Relaxed crystal structures

Ru2AsP3 (Pm), relaxed in r2SCAN:
{"group": "Pm", "cell": {"a": 5.197, "b": 2.923, "c": 5.981, "beta": 89.19}, "sites": [["Ru", "1a", 0.758, 0, 0.003], ["P", "1a", 0.926, 0, 0.3607], ["As", "1a", 0.5921, 0, 0.6223], ["Ru", "1b", 0.2423, 0.5, 0.4894], ["P", "1b", 0.09, 0.5, 0.8689], ["P", "1b", 0.4165, 0.5, 0.121]]}

VRuP2 (P-3m1), relaxed in r2SCAN:
{"group": "P-3m1", "cell": {"a": 3.317, "c": 5.831}, "sites": [["V", "1a", 0, 0, 0], ["Ru", "1b", 0, 0, 0.5], ["P", "2d", "1/3", "2/3", 0.2521]]}

VRuP2 (P-3m1), no spin, relaxed in r2SCAN:
{"group": "P-3m1", "cell": {"a": 3.277, "c": 5.891}, "sites": [["V", "1a", 0, 0, 0], ["Ru", "1b", 0, 0, 0.5], ["P", "2d", "1/3", "2/3", 0.2497]]}

RuPdP (F-43m), relaxed in r2SCAN:
{"group": "F-43m", "cell": {"a": 5.558}, "sites": [["P", "4a", 0, 0, 0], ["Ru", "4c", 0.25, 0.25, 0.25], ["Pd", "4d", 0.75, 0.75, 0.75]]}

NiRuP (F-43m), relaxed in r2SCAN:
{"group": "F-43m", "cell": {"a": 5.346}, "sites": [["P", "4a", 0, 0, 0], ["Ru", "4c", 0.25, 0.25, 0.25], ["Ni", "4d", 0.75, 0.75, 0.75]]}

Ru2P (Fm-3m), relaxed in r2SCAN:
{"group": "Fm-3m", "cell": {"a": 5.51}, "sites": [["Ru", "8c", 0.25, 0.25, 0.25], ["P", "4a", 0, 0, 0]]}

CoRuP (F-43m), relaxed in r2SCAN:
{"group": "F-43m", "cell": {"a": 5.336}, "sites": [["P", "4a", 0, 0, 0], ["Ru", "4c", 0.25, 0.25, 0.25], ["Co", "4d", 0.75, 0.75, 0.75]]}

Ru3ZnP2 (P-4m2), relaxed in r2SCAN:
{"group": "P-4m2", "cell": {"a": 3.922, "c": 5.528}, "sites": [["Zn", "1a", 0, 0, 0], ["Ru", "1b", 0.5, 0.5, 0], ["Ru", "1c", 0.5, 0.5, 0.5], ["Ru", "1d", 0, 0, 0.5], ["P", "2g", 0, 0.5, 0.2746]]}

RuBeP (P4/nmm), relaxed in r2SCAN:
{"group": "P4/nmm", "origin": 1, "cell": {"a": 3.465, "c": 5.674}, "sites": [["Be", "2a", 0, 0, 0], ["Ru", "2c", 0, 0.5, 0.3312], ["P", "2c", 0, 0.5, 0.7364]]}

RuBeP (F-43m), relaxed in r2SCAN:
{"group": "F-43m", "cell": {"a": 5.401}, "sites": [["P", "4a", 0, 0, 0], ["Be", "4b", 0.5, 0.5, 0.5], ["Ru", "4c", 0.25, 0.25, 0.25]]}

RuPdP (P4/nmm), relaxed in r2SCAN:
{"group": "P4/nmm", "origin": 1, "cell": {"a": 3.971, "c": 5.571}, "sites": [["Ru", "2a", 0, 0, 0], ["Pd", "2b", 0, 0, 0.5], ["P", "2c", 0, 0.5, 0.2128]]}
